Relaxed structures from a DFT study of these cases:
- an O vacancy with added 2 H near the interface of amorphous Al2O3 on amorphous InGaZnO4
- an O vacancy near the interface of amorphous Al2O3 on amorphous InGaZnO4

They can include metastable forms and reference structures, such as a clean host or a free molecule. Learned potentials proposed many of the starting structures, and made any amorphous part.

A periodic cell (Al52Ga20In20O158Zn20), relaxed in r2SCAN:
270
Lattice="11 0 0 0 11 0 0 0 25.6374" pbc="T T T"
O 0.276 9.916 0.241
Ga 8.261 3.732 0.293
O 7.57 9.476 0.258
In 2.55 3.942 0.486
Zn 6.86 0.244 0.586
Zn 3.568 0.526 0.676
O 5.696 7.184 0.671
O 8.95 5.319 1.033
Ga 5.675 5.284 1.061
In 10.931 6.132 1.112
In 3.555 7.504 1.103
O 1.378 7.707 1.12
In 9.414 9.091 1.105
O 5.865 3.209 1.167
O 3.825 5.377 1.32
O 3.358 9.767 1.546
O 3.074 2.203 1.606
O 9.023 2.65 1.595
O 0.379 0.961 1.74
Zn 10.935 2.882 1.658
Zn 1.488 9.635 1.834
O 5.691 0.283 2.185
O 0.876 4.481 2.187
O 9.736 7.489 2.521
Ga 5.814 2.065 2.556
O 8.866 10.448 2.691
O 6.406 5.537 2.838
Zn 8.487 5.766 2.9
O 4.329 7.739 3.118
Ga 10.446 0.269 3.16
Ga 2.884 2.002 3.402
In 4.398 9.912 3.399
Zn 8.816 2.807 3.51
O 0.524 9.712 3.545
O 1.23 6.75 3.765
O 7.13 1.942 3.865
O 4.627 2.662 3.873
Ga 10.847 7.944 3.947
Zn 5.009 4.681 3.984
Ga 1.369 4.881 3.955
O 2.978 0.32 4.078
In 6.143 7.347 4.139
O 9.257 4.516 4.225
O 1.697 2.99 4.336
O 10.069 1.505 4.431
Zn 3.013 7.148 4.509
O 6.116 9.44 4.525
In 7.611 10.925 4.466
O 3.235 5.182 4.587
O 8.004 6.967 4.932
Zn 1.765 10.157 5.07
O 3.2 8.882 5.31
Ga 5.763 2.36 5.487
O 6.193 4.175 5.499
Zn 0.079 2.759 5.58
O 10.681 8.056 5.735
O 0.754 4.78 5.83
In 8.195 5.038 5.902
O 8.939 10.19 5.889
O 5.236 6.779 6.004
O 6.661 0.916 6.159
In 2.757 3.951 6.287
O 4.175 2.285 6.567
In 8.719 8.245 6.616
Zn 0.204 6.407 6.668
In 4.633 8.563 6.812
O 1.035 10.624 6.809
O 1.473 2.435 7.085
O 9.74 2.46 7.14
In 10.006 0.327 7.255
Zn 2.777 0.895 7.266
O 9.305 6.3 7.348
Zn 5.63 5.392 7.355
O 1.656 7.376 7.592
O 6.837 8.812 7.67
O 4.205 10.499 7.658
O 7.406 4.423 7.767
Ga 0.971 9.053 7.837
O 3.952 4.561 7.927
In 6.371 10.946 7.983
Ga 4.462 2.821 8.438
In 8.097 2.599 8.532
O 10.214 8.955 8.48
O 8.38 0.35 8.646
In 0.274 3.087 8.681
O 6.071 1.936 8.757
O 4.264 8.036 8.885
Zn 8.447 5.613 9.007
O 3.18 1.669 9.222
O 10.913 1.041 9.305
Zn 2.359 7.07 9.313
O 1.98 9.721 9.319
O 6.11 6.043 9.359
Ga 3.833 9.752 9.456
O 9.528 3.979 9.564
In 6.421 8.099 9.652
Zn 1.636 0.483 9.962
O 1.556 3.943 10.038
O 5.64 10.164 9.973
Ga 10.128 8.021 10.122
O 4.724 3.495 10.343
O 8.407 7.19 10.261
Ga 4.894 5.308 10.519
O 0.586 6.966 10.459
In 9.366 0.356 10.586
O 8.012 1.995 10.714
Zn 6.071 2.016 10.769
O 3.308 6.355 10.796
Ga 2.92 2.897 10.85
O 9.86 9.475 11.341
O 2.143 1.363 11.572
In 9.336 3.375 11.609
In 1.409 5.363 11.697
O 3.438 9.356 11.669
Ga 4.26 7.506 12.044
Zn 5.202 10.337 12.009
Zn 7.649 6.406 12.093
O 5.929 8.471 12.064
O 5.196 1.205 12.245
O 5.436 5.954 12.198
O 10.216 1.405 12.336
O 2.936 4.02 12.329
O 7.862 4.564 12.404
O 10.701 4.538 12.548
Ga 1.033 1.383 12.964
Ga 9.847 8.969 13.141
Ga 2.308 9.21 13.231
O 8.329 7.858 13.273
O 0.557 8.24 13.43
Zn 4.271 4.722 13.463
O 3.193 7.491 13.504
Ga 5.902 1.825 13.786
O 7.725 2.105 13.804
Ga 6.697 8.541 13.822
O 1.404 10.789 13.817
O 5.744 3.65 14.058
Al 7.572 3.985 14.059
O 1.471 5.374 14.124
O 6.404 10.307 14.149
O 0.656 2.563 14.293
Al 10.926 4.4 14.345
O 9.48 10.246 14.413
In 9.538 1.421 14.542
Al 0.768 6.941 14.617
O 9.285 3.714 14.869
O 10.19 6.285 14.932
O 7.33 5.545 14.995
O 3.07 9.368 15.043
O 5.762 7.683 15.236
O 4.075 5.79 15.257
Al 3.602 7.635 15.341
O 5.41 1.416 15.55
Al 1.813 10.469 15.606
O 2.986 3.419 15.73
Al 2.378 5.133 15.848
Al 8.708 6.371 15.825
Al 6.301 10.912 15.793
Al 5.752 5.791 15.855
O 1.927 7.028 15.914
Al 1.298 2.548 16.064
Al 9.411 9.711 16.131
O 2.148 1.031 16.24
O 0.487 4.215 16.195
O 8.385 8.177 16.213
O 0.245 9.794 16.347
Al 4.53 2.812 16.389
O 10.44 1.836 16.483
O 8.042 10.957 16.479
Al 9.701 3.521 16.721
O 5.65 4.176 16.779
O 5.558 9.726 16.816
Al 6.631 8.236 16.918
O 8.83 5.125 17.147
O 7.957 2.755 17.219
O 3.943 7.708 17.245
O 6.602 6.457 17.367
Al 7.208 4.32 17.603
O 2.652 10.172 17.622
O 2.46 5.229 17.688
Al 4.147 9.343 17.802
Al 7.917 1.135 17.859
O 4.204 1.984 17.907
O 1.467 2.589 18.038
Al 0.864 9.617 18.045
Al 2.564 1.065 18.109
Al 2.624 6.907 18.171
O 10.216 3.501 18.522
Al 1.112 4.352 18.51
O 1.28 7.992 18.514
O 6.429 0.56 18.604
O 10.102 9.159 18.606
Al 10.864 1.823 18.726
O 6.85 8.559 18.688
O 0.838 0.227 18.836
O 0.056 5.768 18.813
O 9.305 0.874 18.876
Al 7.18 6.81 19.129
Al 9.413 5.056 19.21
O 7.421 4.748 19.309
O 8.907 6.831 19.344
Al 10.636 7.463 19.253
Al 5.056 1.542 19.436
O 4.535 9.358 19.579
Al 9.44 10.335 19.731
O 3.289 0.889 19.848
O 3.381 6.775 19.824
Al 6.356 9.981 19.778
O 1.836 4.27 20.251
O 5.896 6.413 20.298
O 5.944 2.818 20.419
O 0.443 1.922 20.482
O 7.939 10.252 20.547
Al 0.965 0.2 20.74
Al 4.776 7.772 20.674
O 5.516 0.374 20.843
Al 6.107 4.645 20.753
O 2.054 9.757 20.841
O 9.748 4.717 20.936
Al 3.735 10.493 20.915
Al 2.905 5.51 20.953
O 0.071 7.484 20.978
O 10.431 10.381 21.124
Al 1.307 3.053 21.439
O 6.159 8.79 21.409
O 4.329 4.611 21.574
Al 1.635 8.171 21.75
Al 6.553 1.674 21.794
Al 0.027 5.796 21.803
O 3.593 8.205 21.984
O 1.804 6.283 22.102
Al 7.538 9.617 22.142
O 8.23 2.342 22.223
O 7.157 4.877 22.266
Al 8.832 4.196 22.367
O 2.685 2.477 22.468
O 0.998 0.457 22.554
O 0.445 4.003 22.619
O 3.834 10.928 22.73
Al 4.115 3.43 22.89
Al 10.592 10.245 22.9
O 6.926 0.107 22.989
O 9.015 9.085 22.993
O 5.588 2.464 23.087
O 9.764 5.954 23.086
Al 2.463 0.883 23.307
O 0.738 8.841 23.27
O 4.997 6.405 23.617
Al 4.124 7.878 23.619
Al 6.563 5.758 23.696
Al 5.303 10.804 23.71
Al 8.692 1.731 23.844
Al 9.256 7.474 23.767
O 9.977 0.534 24.187
O 9.295 3.54 24.167
O 7.556 7.164 24.195
O 5.354 9.103 24.233
Al 0.083 3.933 24.31
O 4.034 3.503 24.665
O 2.817 8.034 24.757
O 2.145 0.562 24.97
Al 5.689 2.665 24.982
Al 1.037 8.393 25.009
O 7.476 1.948 25.138
O 6.667 4.592 25.07
O 5.155 0.832 25.151
O 0.991 5.146 25.189
O 10.242 7.681 25.232
Al 6.549 8.22 25.216
O 0.545 2.586 25.351
Al 0.437 0.752 25.513
